Relaxed structures: In0.375Ga0.625As0.875Sb0.125/In0.0625Al0.625Ga0.3125As0.1875Sb0.8125 on InP(001)

Each layer is strained to the substrate's lattice, and an alloy is one quasirandom cell.

Bulk In0.0625Al0.625Ga0.3125As0.1875Sb0.8125, strained in its (001) plane (10 Al, 3 As, 5 Ga, 1 In and 13 Sb atoms), relaxed in r2SCAN+rVV10:
32
Lattice="8.3226 0 0 0 8.3226 0 0 0 12.5149" pbc="T T T"
Al 4.12 4.061 0.68
Al 4.051 0.076 0.788
Al 0.021 4.181 0.779
Al 0.111 8.302 0.893
As 2.11 0.002 2.325
Sb 6.219 0.015 2.318
Sb 6.209 4.135 2.332
Sb 2.102 4.166 2.353
Al 2.084 1.968 3.814
Al 2.102 6.361 3.806
Ga 6.244 2.05 3.942
Al 6.228 6.262 3.925
Sb 0.04 2.042 5.469
Sb 4.128 2.041 5.471
Sb 0.056 6.286 5.466
Sb 4.112 6.288 5.474
Al 0.04 4.156 7.021
Al 4.133 4.169 7.003
Ga 0.111 0.012 7.124
Ga 4.063 0 7.11
As 2.103 0.027 8.62
Sb 2.1 4.129 8.644
Sb 6.236 4.225 8.568
Sb 6.237 8.272 8.554
Al 2.09 6.351 10.064
Ga 2.149 1.981 10.168
Ga 6.241 6.269 10.188
In 6.14 2.065 10.292
Sb 0.035 6.282 11.715
Sb 4.132 6.268 11.722
Sb 0.114 2.041 11.806
As 4.011 2.032 11.804

A superlattice of the two layers (17 Al, 26 As, 21 Ga, 10 In and 22 Sb atoms), relaxed in r2SCAN:
96
Lattice="8.3226 0 0 0 8.3226 0 0 0 36.3551" pbc="T T T"
In 0.002 0.002 0.841
Ga 4.132 4.148 0.793
In 0.036 4.164 0.796
In 4.161 0.021 0.867
As 6.141 4.152 2.233
As 2.19 4.151 2.322
As 2.076 0.014 2.449
As 6.249 0.015 2.412
Ga 6.211 6.2 3.648
Ga 6.215 2.13 3.697
Ga 2.12 6.21 3.725
Ga 2.117 2.118 3.775
As 8.291 6.139 4.985
As 8.288 2.194 5.062
As 4.205 6.235 5.094
As 4.208 2.086 5.163
Ga 4.25 4.195 6.504
Ga 8.224 4.204 6.484
Ga 4.255 8.286 6.508
In 8.241 8.295 6.5
Sb 2.071 4.232 7.96
As 6.239 4.251 7.951
Sb 2.187 8.247 8.089
As 6.141 8.228 8.065
In 6.201 2.115 9.501
Ga 6.203 6.199 9.488
In 2.118 2.129 9.72
Ga 2.113 6.188 9.666
As 8.279 6.228 10.897
As 4.202 6.12 11.028
As 8.26 2.08 11.103
As 4.227 2.201 11.228
Ga 4.203 4.21 12.628
In 8.286 4.212 12.586
In 4.186 8.273 12.569
In 8.296 8.258 12.567
As 2.166 4.192 14.044
As 6.161 4.196 14.141
As 2.081 8.298 14.119
As 6.24 8.295 14.17
Ga 2.096 2.101 15.418
Ga 6.23 2.075 15.476
Ga 2.101 6.225 15.473
Ga 6.224 6.254 15.539
As 0.023 2.084 16.816
As 4.141 2.067 16.852
As 0.023 6.24 16.859
As 4.14 6.253 16.901
Al 0.094 0.011 18.218
Al 4.168 4.147 18.207
Al 8.318 4.15 18.185
Al 4.072 0.011 18.259
As 2.07 0.01 19.71
Sb 6.256 0.001 19.749
Sb 2.073 4.153 19.771
Sb 6.25 4.151 19.826
Al 2.078 1.959 21.229
Al 2.066 6.365 21.208
Ga 6.251 2.034 21.38
Al 6.259 6.276 21.392
Sb 0.048 2.034 22.907
Sb 4.122 2.037 22.893
Sb 0.071 6.287 22.93
Sb 4.095 6.291 22.877
Al 4.129 4.172 24.426
Al 0.044 4.147 24.465
Ga 4.056 8.317 24.532
Ga 0.114 0.015 24.573
Sb 6.233 4.224 26.004
Sb 6.229 8.276 25.989
As 2.106 0.025 26.058
Sb 2.104 4.126 26.087
Al 2.088 6.354 27.505
Ga 2.145 1.972 27.611
Ga 6.243 6.274 27.625
In 6.141 2.065 27.74
As 4.006 2.023 29.243
Sb 0.038 6.301 29.165
Sb 4.13 6.275 29.158
Sb 0.117 2.026 29.266
Al 4.104 4.06 30.612
Al 0.038 4.188 30.725
Al 4.051 0.075 30.753
Al 0.111 8.299 30.901
Sb 6.201 4.137 32.228
Sb 6.193 0.019 32.318
Sb 2.111 4.178 32.311
As 2.134 8.319 32.324
Al 2.107 1.989 33.787
Al 2.137 6.347 33.813
Ga 6.219 2.107 33.891
Al 6.186 6.213 33.867
Sb 0.028 2.062 35.369
Sb 0.017 6.265 35.353
Sb 4.135 2.142 35.465
Sb 4.141 6.187 35.509
